Relaxed structures from a DFT study of interstitial Al in Al3Ir (P63/mmc)

They can include metastable forms and reference structures, such as a clean host or a free molecule. Learned potentials proposed many of the starting structures, and made any amorphous part.

A periodic cell (Al145Ir48), relaxed in r2SCAN:
193
Lattice="12.8153 -7.3989 0 0 14.7978 0 0 0 15.4911" pbc="T T T"
Al 4.353 -2.51 0.634
Al 2.019 1.207 0.589
Al 10.741 1.16 0.632
Al 4.368 4.921 0.632
Al 12.782 5.051 0.589
Al 8.304 -2.519 0.67
Al 6.432 1.251 0.655
Al 8.478 4.733 0.709
Al 0.142 5.094 0.709
Al 2.136 8.607 0.655
Al 6.335 8.871 0.67
Al 10.861 -6.267 0.773
Al 10.724 -3.621 1.08
Al 8.501 7.326 1.08
Al 4.245 0.032 1.816
Al 2.098 11.11 1.816
Ir 2.142 -1.233 1.876
Ir 6.323 -1.195 1.856
Ir 8.537 2.298 1.901
Ir 0.098 2.511 1.921
Ir 4.272 2.5 1.936
Ir 12.79 2.454 1.936
Al 10.612 3.635 1.949
Al 2.16 3.795 1.949
Ir 10.692 6.063 1.921
Ir 2.282 6.26 1.9
Ir 4.199 9.925 1.856
Ir 8.604 -4.965 1.96
Ir 10.792 -1.165 1.965
Al 8.546 -0.145 1.97
Ir 6.408 6.039 1.965
Al 4.401 7.474 1.97
Al 0.006 -0.001 2.25
Al 6.46 3.604 2.153
Al 0.112 7.406 2.153
Al 6.394 -3.688 2.26
Al 2.323 1.343 3.179
Al 10.602 1.269 3.248
Al 4.205 4.987 3.248
Al 0.001 12.119 3.179
Al 9.281 -2.725 3.294
Al 4.023 -2.319 3.292
Al 6.415 0.986 3.338
Al 7.002 8.129 3.294
Al 2.357 8.754 3.338
Al 10.8 -4.84 3.379
Al 12.437 -2.808 3.409
Al 8.653 5.436 3.409
Al 9.593 7.869 3.379
Al 6.511 -1.986 4.322
Al 4.979 10.157 4.322
Al 7.742 -4.467 4.418
Al 1.569 -0.903 4.408
Al 0.088 1.524 4.423
Al 8.422 2.614 4.446
Al 1.95 6.202 4.446
Al 11.542 6.566 4.423
Al 4.356 2.516 4.512
Al 0.002 9.772 4.512
Al 10.79 -1.048 4.576
Al 6.305 5.982 4.576
Al 10.717 -3.656 5.576
Al 4.324 -0.064 5.581
Al 8.527 7.35 5.576
Al 2.22 11.09 5.581
Al 8.472 0.046 5.673
Al 2.051 3.703 5.681
Al 10.637 3.776 5.681
Al 4.199 7.442 5.673
Ir 10.768 -6.214 5.798
Ir 4.345 -2.505 5.829
Ir 8.562 -2.407 5.827
Ir 2.226 1.232 5.787
Ir 10.626 1.294 5.807
Ir 4.196 4.953 5.807
Ir 6.369 8.591 5.826
Ir 0.048 12.259 5.787
Ir 6.365 1.319 5.864
Ir 8.414 4.854 5.907
Ir 0.006 5.089 5.907
Ir 2.043 8.631 5.864
Al 12.756 0.085 6.007
Al 6.307 3.713 6.006
Al 6.422 -3.705 6.552
Al 0.056 -0.029 6.646
Al 8.72 -5.031 6.983
Al 12.765 -4.754 7.016
Al 2.325 -1.339 7.03
Al 6.4 -1.086 7.014
Al 10.502 6.125 7.016
Al 4.144 9.803 7.014
Al 4.184 2.393 7.134
Al 8.565 2.457 7.109
Al 2.158 6.156 7.109
Al 0.022 9.983 7.134
Al 10.602 -1.297 7.166
Al 6.427 6.269 7.166
Al 10.761 -6.209 8.326
Al 4.369 -2.519 8.344
Al 8.444 -2.531 8.334
Al 2.031 1.181 8.305
Al 12.811 5.054 8.305
Al 6.416 8.755 8.334
Al 10.71 1.229 8.358
Al 6.412 1.284 8.385
Al 4.293 4.913 8.358
Al 8.499 4.895 8.409
Al 0.012 4.995 8.409
Al 2.097 8.607 8.385
Al 12.814 -7.395 9.49
Al 6.407 -3.696 9.6
Al 10.677 -3.693 9.636
Al 4.263 0.018 9.619
Al 8.552 -0.017 9.649
Al 8.539 7.403 9.635
Al 2.118 11.102 9.619
Ir 8.572 -4.946 9.685
Ir 2.178 -1.254 9.672
Ir 6.405 -1.19 9.672
Ir 10.695 -1.225 9.725
Ir 8.549 2.449 9.701
Ir 12.81 2.446 9.695
Ir 0.008 2.525 9.683
Ir 4.29 2.486 9.695
Al 2.153 3.704 9.658
Al 10.687 3.687 9.659
Ir 10.635 6.135 9.683
Ir 2.156 6.175 9.701
Ir 6.411 6.154 9.725
Al 4.293 7.404 9.65
Ir 4.236 9.851 9.672
Al 6.418 3.697 9.764
Al 0.01 7.396 9.764
Al 10.696 -6.172 10.964
Al 4.254 -2.453 10.958
Al 8.562 -2.488 10.986
Al 2.113 1.238 10.952
Al 6.405 1.194 11.004
Al 10.649 1.22 11.008
Al 0.001 4.896 11.02
Al 4.271 4.97 11.008
Al 8.578 4.955 11.02
Al 12.803 4.955 10.952
Al 6.44 8.632 10.986
Al 2.17 8.659 11.004
Al 6.419 -1.287 12.212
Al 2.113 -1.216 12.208
Al 4.279 2.485 12.237
Al 8.517 2.489 12.244
Al 12.805 2.456 12.237
Al 2.106 6.182 12.244
Al 4.327 9.887 12.212
Al 8.585 -4.953 12.285
Al 12.779 -4.948 12.261
Al 10.701 -1.272 12.29
Al 6.454 6.171 12.29
Al 10.678 6.209 12.261
Ir 10.731 -6.192 13.524
Ir 4.276 -2.465 13.517
Ir 8.502 -2.426 13.547
Al 4.278 -0.001 13.483
Al 8.55 0.007 13.526
Ir 2.159 1.224 13.523
Ir 6.403 1.235 13.55
Al 2.14 3.689 13.539
Al 10.693 3.705 13.54
Al 4.272 7.395 13.527
Ir 2.135 8.64 13.55
Ir 6.355 8.653 13.547
Al 2.143 11.099 13.482
Ir 0.022 12.32 13.522
Al 6.425 -3.706 13.625
Al 0.019 -0.008 13.62
Al 12.811 0.015 13.625
Ir 10.683 1.248 13.554
Al 6.396 3.701 13.625
Ir 4.264 4.927 13.554
Ir 8.541 4.863 13.558
Ir 0.062 4.974 13.558
Al 10.679 -3.689 13.781
Al 8.538 7.399 13.78
Al 2.195 -1.264 14.844
Al 6.371 -1.173 14.827
Al 4.204 9.872 14.827
Al 8.665 -5 14.936
Al 12.779 -4.829 14.895
Al 10.64 -1.306 14.931
Al 4.249 2.436 14.885
Al 8.583 2.395 14.861
Al 2.22 6.172 14.861
Al 6.454 6.241 14.931
Al 10.574 6.151 14.895
Al 0.018 9.905 14.885

A periodic cell (Al145Ir48), relaxed in r2SCAN:
193
Lattice="12.8153 -7.3989 0 0 14.7978 0 0 0 15.4911" pbc="T T T"
Al 8.561 -2.568 0.578
Al 4.292 -2.455 0.635
Al 10.699 1.245 0.635
Al 6.318 1.309 0.61
Al 12.736 4.998 0.578
Al 2.157 8.517 0.61
Al 12.637 -2.424 0.728
Al 2.084 1.057 0.728
Al 8.534 4.788 0.73
Al 4.459 5.041 0.714
Al 6.278 8.696 0.731
Al 10.854 -6.065 0.762
Al 2.19 3.731 1.099
Al 8.557 7.407 1.188
Al 8.441 -0.011 1.738
Al 2.075 11.015 1.738
Ir 10.548 -1.152 1.837
Ir 2.141 13.41 1.837
Ir 8.503 -4.89 1.918
Ir 6.33 -1.252 1.937
Ir 8.499 2.383 1.88
Ir 12.76 2.408 1.937
Ir 0.087 2.516 1.946
Ir 10.697 6.109 1.918
Ir 6.479 6.207 1.915
Ir 4.177 9.868 1.88
Ir 4.36 2.469 1.958
Ir 2.183 6.241 1.958
Al 12.771 -0.074 2.063
Al 4.185 -0.001 2.063
Al 10.606 3.655 2.071
Al 6.333 11.057 2.071
Al 10.662 -3.648 2.168
Al 6.458 3.765 2.163
Al 4.354 7.41 2.163
Al 0.036 14.756 2.168
Al 8.439 -2.281 3.168
Al 6.491 1.186 3.232
Al 2.137 8.728 3.232
Al 0.108 12.148 3.168
Al 10.557 1.087 3.298
Al 2.222 2.178 3.322
Al 0.861 4.535 3.322
Al 3.704 4.605 3.336
Al 9.876 8.168 3.326
Al 4.084 12.298 3.298
Al 8.645 5.689 3.422
Al 7.113 8.342 3.422
Al 10.787 -1.736 4.335
Al 1.755 -0.889 4.335
Al 11.728 -4.167 4.365
Al 0.119 1.142 4.365
Al 8.55 2.716 4.406
Al 4.491 9.746 4.406
Al 9.137 -4.427 4.45
Al 6.339 -1.285 4.497
Al 12.736 2.433 4.497
Al 6.158 6.021 4.452
Al 11.414 6.427 4.45
Al 4.458 2.358 4.565
Al 2.135 6.381 4.565
Al 2.141 3.702 5.495
Al 8.529 7.39 5.485
Al 8.595 0.098 5.592
Al 2.246 11.094 5.592
Ir 10.739 -6.132 5.784
Al 6.535 -3.773 5.774
Ir 8.542 -2.337 5.78
Al 4.294 -0.093 5.795
Al 12.746 0.066 5.795
Ir 2.233 1.191 5.823
Ir 6.407 1.202 5.808
Ir 10.672 1.404 5.844
Al 10.68 3.846 5.774
Ir 0.012 5.038 5.823
Ir 2.109 8.646 5.808
Ir 4.416 12.239 5.844
Ir 0.111 12.266 5.779
Al 6.38 3.67 5.928
Ir 4.276 4.935 5.869
Ir 8.457 4.897 5.889
Al 4.232 7.389 5.928
Ir 6.334 8.575 5.889
Al 10.635 -3.625 6.664
Al 0.043 14.722 6.664
Al 10.613 -1.032 7.035
Al 0.179 2.57 6.971
Al 2.277 13.406 7.035
Al 6.503 -1.22 7.112
Al 8.566 2.451 7.089
Al 6.487 6.212 7.11
Al 10.438 6.22 7.075
Al 8.47 9.629 7.075
Al 0.059 9.94 7.112
Al 4.27 9.892 7.089
Al 4.154 2.494 7.155
Al 2.102 6.05 7.155
Al 10.799 -6.097 8.3
Al 8.588 -2.539 8.304
Al 12.709 -2.449 8.34
Al 2.098 1.132 8.34
Al 12.774 5.008 8.304
Al 4.354 -2.47 8.375
Al 6.384 1.265 8.351
Al 10.717 1.306 8.375
Al 8.505 4.875 8.409
Al 4.329 4.966 8.391
Al 2.152 8.595 8.351
Al 6.339 8.627 8.409
Al 10.672 -3.697 9.455
Al 12.814 7.391 9.455
Al 8.53 0 9.611
Al 2.154 3.71 9.616
Al 8.559 7.408 9.612
Al 2.13 11.086 9.611
Al 6.406 -3.693 9.709
Ir 6.398 -1.226 9.681
Ir 10.676 -1.162 9.678
Al 4.275 0.012 9.696
Ir 0.05 2.495 9.71
Ir 4.294 2.477 9.712
Ir 8.537 2.466 9.685
Al 10.684 3.695 9.709
Ir 10.636 6.128 9.688
Ir 2.157 6.179 9.712
Ir 6.41 6.167 9.719
Al 0.012 7.395 9.695
Ir 8.489 9.847 9.688
Ir 0.002 9.853 9.681
Ir 4.269 9.86 9.685
Ir 2.196 13.526 9.678
Al 6.412 3.703 9.753
Al 4.277 7.401 9.753
Al 8.589 -2.47 10.946
Al 0.02 12.372 10.946
Al 10.72 -6.143 10.95
Al 12.812 -2.507 10.974
Al 6.413 1.217 10.998
Al 10.652 1.213 10.991
Al 2.099 1.25 10.974
Al 4.248 4.919 11.028
Al 8.554 4.988 11.023
Al 2.125 8.645 10.998
Al 6.461 8.613 11.023
Al 4.241 12.317 10.991
Al 6.405 -1.268 12.227
Al 10.712 -1.252 12.215
Al 2.136 -1.195 12.215
Al 8.539 2.507 12.232
Al 12.784 2.482 12.227
Al 4.305 9.841 12.232
Al 8.574 -4.931 12.251
Al 0.015 2.475 12.271
Al 4.247 2.464 12.283
Al 2.122 6.145 12.283
Al 6.39 6.156 12.278
Al 10.696 6.191 12.251
Ir 10.709 -6.149 13.55
Ir 4.29 -2.473 13.534
Ir 8.546 -2.451 13.51
Al 8.552 0.005 13.472
Ir 6.424 1.216 13.54
Ir 10.683 1.253 13.534
Ir 2.129 8.655 13.54
Al 2.145 11.102 13.472
Ir 0.015 12.325 13.51
Al 6.428 -3.703 13.585
Al 10.673 -3.701 13.6
Ir 12.77 -2.433 13.553
Al 4.288 -0.002 13.577
Ir 2.142 1.177 13.553
Al 6.396 3.684 13.616
Al 10.687 3.719 13.586
Ir 8.539 4.891 13.563
Ir 4.311 4.955 13.563
Al 0.006 7.413 13.577
Al 4.253 7.397 13.616
Al 8.541 7.397 13.641
Al 12.811 7.394 13.6
Ir 6.369 8.649 13.563
Al 2.132 3.697 13.745
Al 10.633 -1.194 14.826
Al 2.147 13.505 14.826
Al 6.427 -1.212 14.877
Al 8.547 2.418 14.85
Al 0.079 2.512 14.909
Al 4.166 2.52 14.93
Al 2.13 6.047 14.93
Al 6.504 6.221 14.892
Al 10.577 6.234 14.903
Al 8.551 9.742 14.903
Al 0.029 9.871 14.877
Al 4.232 9.892 14.85

A periodic cell (Al145Ir48), relaxed in r2SCAN:
193
Lattice="12.8153 -7.3989 0 0 14.7978 0 0 0 15.4911" pbc="T T T"
Al 12.806 -2.585 0.61
Al 4.151 -2.395 0.575
Al 6.38 1.178 0.588
Al 10.654 1.268 0.635
Al 4.231 4.94 0.635
Al 8.643 5.002 0.61
Al 2.172 8.685 0.589
Al 10.515 -6.069 0.696
Al 8.59 -2.445 0.651
Al 2.326 1.286 0.728
Al 6.413 8.583 0.651
Al 0.05 12.143 0.728
Al 12.789 -7.382 1.069
Al 6.358 -3.67 1.753
Al 12.806 -0.107 1.775
Ir 12.794 2.293 1.841
Ir 4.412 2.574 1.841
Al 6.496 3.763 1.775
Ir 8.442 -4.872 1.887
Ir 12.781 -4.877 1.947
Ir 10.67 -1.273 1.928
Ir 6.448 -1.212 1.898
Ir 8.603 2.492 1.934
Ir 2.144 6.103 1.934
Ir 6.439 6.196 1.928
Ir 10.616 6.17 1.947
Ir 4.275 9.822 1.899
Ir 2.133 -1.23 1.957
Al 8.578 0.017 1.979
Al 4.276 7.363 1.981
Al 10.604 -3.729 2.105
Al 2.178 3.622 2.073
Al 10.769 3.704 2.074
Al 8.534 7.481 2.105
Al 4.311 0.09 2.174
Al 2.078 11.022 2.172
Al 4.39 -2.533 3.126
Al 12.808 -2.401 3.229
Al 6.503 1.428 3.191
Al 8.484 4.909 3.229
Al 2.015 8.455 3.191
Al 11.274 -6.508 3.329
Al 8.319 -2.46 3.321
Al 1.281 0.813 3.317
Al 10.835 1.216 3.303
Al 4.366 4.808 3.303
Al 12.753 5.886 3.317
Al 6.292 8.825 3.321
Al 4.164 2.003 4.346
Al 0.346 10.192 4.346
Al 8.708 -5.026 4.421
Al 5.921 -0.837 4.438
Al 3.237 -0.439 4.397
Al 3.686 10.092 4.438
Al 2.001 12.216 4.397
Al 10.571 -1.294 4.479
Al 8.604 2.431 4.498
Al 2.198 6.133 4.498
Al 6.408 6.292 4.479
Al 12.813 -4.73 4.565
Al 10.504 6.069 4.565
Al 12.809 -7.394 5.492
Al 6.412 -3.7 5.513
Al 12.74 0.018 5.629
Al 6.356 3.758 5.629
Ir 10.662 -6.153 5.843
Ir 4.253 -2.454 5.757
Al 8.441 -0.064 5.773
Ir 10.553 1.146 5.849
Ir 2.126 1.338 5.824
Ir 6.417 1.326 5.775
Al 10.652 3.617 5.795
Al 2.195 3.767 5.794
Ir 8.528 4.917 5.798
Ir 12.721 4.891 5.824
Ir 0.007 4.957 5.798
Ir 4.285 5.089 5.849
Al 4.277 7.523 5.774
Ir 2.062 8.58 5.775
Al 10.696 -3.706 5.905
Ir 8.578 -2.521 5.857
Al 8.559 7.391 5.905
Ir 6.474 8.632 5.857
Al 4.329 0.068 6.678
Al 2.107 11.017 6.677
Al 1.954 -1.127 6.982
Al 12.677 2.329 7.046
Al 4.323 2.657 7.046
Al 8.475 -4.892 7.094
Al 6.485 -1.433 7.08
Al 10.686 -1.204 7.117
Al 0.026 2.359 7.149
Al 8.458 2.47 7.114
Al 6.387 6.149 7.117
Al 2.091 6.24 7.114
Al 10.787 6.199 7.149
Al 4.486 9.901 7.08
Al 12.81 -2.503 8.348
Al 4.154 -2.396 8.276
Al 6.365 1.167 8.302
Al 2.235 1.252 8.341
Al 8.575 4.958 8.348
Al 2.174 8.705 8.302
Al 0.034 12.239 8.341
Al 10.622 -6.131 8.373
Al 8.602 -2.476 8.395
Al 10.608 1.24 8.381
Al 4.232 4.994 8.381
Al 6.447 8.588 8.395
Al 4.283 0.001 9.424
Al 2.142 11.091 9.423
Al 12.802 -7.39 9.612
Al 6.39 -3.688 9.603
Al 6.424 3.706 9.617
Al 0.004 7.384 9.617
Ir 8.541 -4.93 9.69
Ir 12.797 -4.922 9.706
Al 10.675 -3.699 9.737
Ir 2.088 -1.204 9.708
Ir 6.474 -1.248 9.678
Ir 10.68 -1.241 9.688
Al 8.549 0.013 9.7
Ir 12.757 2.425 9.68
Ir 4.28 2.54 9.68
Ir 8.557 2.481 9.681
Al 2.125 3.692 9.701
Al 10.681 3.715 9.702
Ir 2.131 6.149 9.682
Ir 6.416 6.172 9.688
Ir 10.662 6.178 9.706
Al 4.264 7.39 9.701
Al 8.543 7.405 9.736
Ir 4.319 9.818 9.678
Al 4.227 -2.439 10.919
Al 6.361 1.24 10.939
Al 2.108 8.672 10.939
Al 10.716 -6.185 11.011
Al 8.498 -2.477 11.006
Al 2.152 1.187 10.97
Al 10.709 1.22 10.996
Al 0.007 4.939 10.999
Al 4.299 4.915 10.997
Al 8.543 4.926 10.999
Al 6.396 8.679 11.006
Al 0.05 12.343 10.97
Al 8.587 -4.956 12.236
Al 10.655 -1.255 12.238
Al 6.375 -1.206 12.213
Al 4.241 2.449 12.215
Al 8.541 2.439 12.225
Al 2.16 6.185 12.225
Al 6.415 6.2 12.238
Al 0 9.903 12.215
Al 4.234 9.881 12.213
Al 2.116 -1.22 12.268
Al 0.019 2.438 12.278
Al 10.715 6.165 12.278
Al 6.414 -3.702 13.464
Ir 4.287 -2.473 13.518
Al 12.81 0.01 13.487
Ir 6.406 1.233 13.516
Ir 10.662 1.225 13.544
Al 6.398 3.702 13.486
Ir 8.521 4.92 13.547
Ir 0.001 4.961 13.548
Ir 4.272 4.954 13.544
Ir 2.137 8.636 13.516
Ir 10.626 -6.133 13.553
Al 10.696 -3.693 13.601
Ir 8.549 -2.465 13.553
Al 4.27 -0.01 13.584
Al 8.533 -0.005 13.564
Ir 2.189 1.269 13.55
Al 2.129 3.718 13.575
Al 10.661 3.699 13.576
Ir 12.812 4.871 13.55
Al 4.272 7.413 13.564
Al 8.548 7.383 13.6
Ir 6.41 8.629 13.553
Al 2.145 11.107 13.584
Al 12.812 -7.396 13.769
Al 8.475 -4.892 14.849
Al 12.802 2.412 14.823
Al 4.314 2.508 14.822
Al 6.416 -1.288 14.857
Al 2.02 -1.165 14.918
Al 10.705 -1.212 14.877
Al 0.016 2.351 14.92
Al 8.52 2.491 14.872
Al 6.404 6.136 14.877
Al 2.104 6.176 14.872
Al 10.789 6.213 14.92
Al 4.324 9.888 14.857

A periodic cell (Al145Ir48), relaxed in r2SCAN:
193
Lattice="12.8153 -7.3989 0 0 14.7978 0 0 0 15.4911" pbc="T T T"
Al 4.343 -2.502 0.65
Al 2.031 1.204 0.595
Al 10.727 1.164 0.63
Al 6.431 1.255 0.626
Al 4.36 4.933 0.63
Al 12.792 5.045 0.595
Al 2.133 8.608 0.626
Al 8.334 -2.497 0.663
Al 8.495 4.747 0.698
Al 0.141 5.074 0.698
Al 6.333 8.835 0.664
Al 10.863 -6.267 0.762
Al 10.711 -3.614 1.066
Al 8.489 7.336 1.067
Al 4.26 0.013 1.84
Al 2.122 11.11 1.839
Ir 2.157 -1.24 1.901
Ir 6.345 -1.228 1.886
Ir 8.533 2.315 1.895
Ir 12.811 2.447 1.946
Ir 0.097 2.512 1.92
Ir 4.291 2.486 1.946
Al 10.623 3.637 1.95
Al 2.166 3.786 1.949
Ir 10.693 6.065 1.92
Ir 2.266 6.258 1.895
Ir 4.239 9.925 1.887
Ir 8.565 -4.941 1.987
Ir 10.756 -1.177 1.969
Al 8.541 -0.119 1.97
Ir 6.401 6.078 1.969
Al 4.377 7.468 1.972
Al 6.462 3.645 2.115
Al 0.078 7.386 2.115
Al 6.406 -3.694 2.229
Al 0.009 0 2.252
Al 2.314 1.334 3.179
Al 10.62 1.27 3.246
Al 4.214 4.972 3.246
Al 0.005 12.134 3.179
Al 10.818 -4.812 3.347
Al 9.13 -2.687 3.305
Al 4.109 -2.369 3.323
Al 6.411 1.111 3.265
Al 9.581 7.843 3.347
Al 6.899 8.24 3.306
Al 2.247 8.698 3.265
Al 12.471 -2.789 3.398
Al 8.655 5.4 3.398
Al 6.527 -1.424 4.423
Al 1.544 -0.887 4.415
Al 0.066 1.518 4.427
Al 8.452 2.595 4.441
Al 1.983 6.188 4.441
Al 11.537 6.59 4.427
Al 4.499 9.863 4.423
Al 4.334 2.494 4.515
Al 0.01 9.804 4.515
Al 8.428 -4.86 4.617
Al 10.802 -1.052 4.553
Al 6.316 5.975 4.553
Al 10.74 -3.618 5.571
Al 4.285 -0.078 5.639
Al 8.508 7.313 5.572
Al 2.214 11.133 5.639
Al 2.049 3.699 5.67
Al 10.64 3.782 5.67
Ir 10.685 -6.164 5.786
Ir 8.543 -2.418 5.845
Al 8.542 0.041 5.763
Ir 2.203 1.233 5.797
Ir 6.379 1.208 5.816
Ir 10.674 1.3 5.81
Ir 4.215 4.911 5.81
Al 4.24 7.387 5.764
Ir 6.37 8.616 5.846
Ir 2.148 8.676 5.816
Ir 0.037 12.28 5.797
Ir 4.377 -2.522 5.857
Ir 8.406 4.83 5.903
Ir 0.024 5.11 5.903
Al 6.46 -3.725 5.993
Al 6.322 3.641 5.969
Al 0.012 7.51 5.969
Al 0.029 -0.012 6.675
Al 12.768 -4.739 7.016
Al 2.304 -1.325 7.048
Al 10.493 6.117 7.016
Al 6.405 -1.179 7.093
Al 4.175 2.401 7.134
Al 8.587 2.463 7.109
Al 2.164 6.136 7.109
Al 4.228 9.848 7.093
Al 0.013 9.989 7.134
Al 8.668 -4.999 7.169
Al 10.646 -1.282 7.155
Al 6.438 6.226 7.156
Al 10.798 -6.229 8.316
Al 2.029 1.191 8.315
Al 12.803 5.053 8.315
Al 4.343 -2.502 8.386
Al 8.495 -2.484 8.378
Al 10.714 1.228 8.363
Al 6.415 1.268 8.358
Al 4.298 4.913 8.363
Al 8.505 4.896 8.413
Al 0.016 4.992 8.413
Al 2.114 8.615 8.358
Al 6.403 8.691 8.378
Al 0.006 0.001 9.466
Al 4.271 0.02 9.635
Al 2.122 11.096 9.635
Ir 8.531 -4.92 9.717
Al 10.673 -3.703 9.651
Ir 2.192 -1.261 9.682
Ir 6.408 -1.226 9.682
Ir 10.681 -1.232 9.719
Al 8.546 -0.009 9.671
Ir 8.547 2.449 9.691
Ir 0.006 2.533 9.685
Ir 4.297 2.484 9.687
Al 2.157 3.705 9.659
Al 6.42 3.702 9.749
Al 10.69 3.685 9.659
Ir 10.629 6.134 9.685
Ir 2.156 6.179 9.691
Ir 6.412 6.171 9.719
Al 0.008 7.394 9.749
Al 4.285 7.409 9.671
Al 8.548 7.414 9.651
Ir 0.002 9.841 9.687
Ir 4.27 9.868 9.682
Al 6.404 -3.692 9.771
Al 10.703 -6.174 10.967
Al 8.585 -2.478 11.022
Al 4.232 -2.439 10.999
Al 2.103 1.238 10.957
Al 6.403 1.204 10.997
Al 10.658 1.219 11.01
Al 0.003 4.899 11.02
Al 4.277 4.965 11.01
Al 8.578 4.954 11.02
Al 12.799 4.966 10.957
Al 6.442 8.609 11.022
Al 2.163 8.658 10.997
Al 6.422 -1.276 12.229
Al 2.102 -1.209 12.223
Al 4.275 2.478 12.236
Al 8.519 2.488 12.238
Al 12.812 2.465 12.236
Al 2.109 6.183 12.239
Al 4.32 9.881 12.229
Al 8.591 -4.955 12.316
Al 12.769 -4.94 12.265
Al 10.71 -1.268 12.296
Al 6.457 6.163 12.296
Al 10.666 6.217 12.264
Ir 10.73 -6.19 13.527
Ir 4.277 -2.465 13.545
Al 4.276 -0.001 13.498
Al 8.554 0.013 13.534
Ir 2.156 1.225 13.529
Ir 6.403 1.232 13.547
Al 2.136 3.689 13.533
Al 10.693 3.711 13.533
Al 4.27 7.39 13.535
Ir 2.139 8.644 13.546
Al 2.143 11.103 13.498
Ir 0.021 12.325 13.528
Al 6.429 -3.707 13.633
Ir 8.499 -2.414 13.557
Al 0.016 -0.005 13.623
Ir 10.687 1.254 13.553
Al 6.394 3.697 13.618
Ir 4.261 4.922 13.553
Ir 8.539 4.863 13.555
Ir 0.061 4.979 13.555
Al -0.001 7.419 13.618
Ir 6.345 8.652 13.557
Al 10.676 -3.687 13.812
Al 8.535 7.403 13.812
Al 6.372 -1.184 14.84
Al 4.216 9.879 14.84
Al 12.783 -4.836 14.894
Al 2.196 -1.263 14.862
Al 10.646 -1.301 14.932
Al 4.244 2.446 14.886
Al 8.586 2.41 14.854
Al 2.211 6.164 14.854
Al 6.454 6.236 14.933
Al 10.584 6.151 14.894
Al 0.008 9.907 14.887
Al 8.664 -4.998 14.959
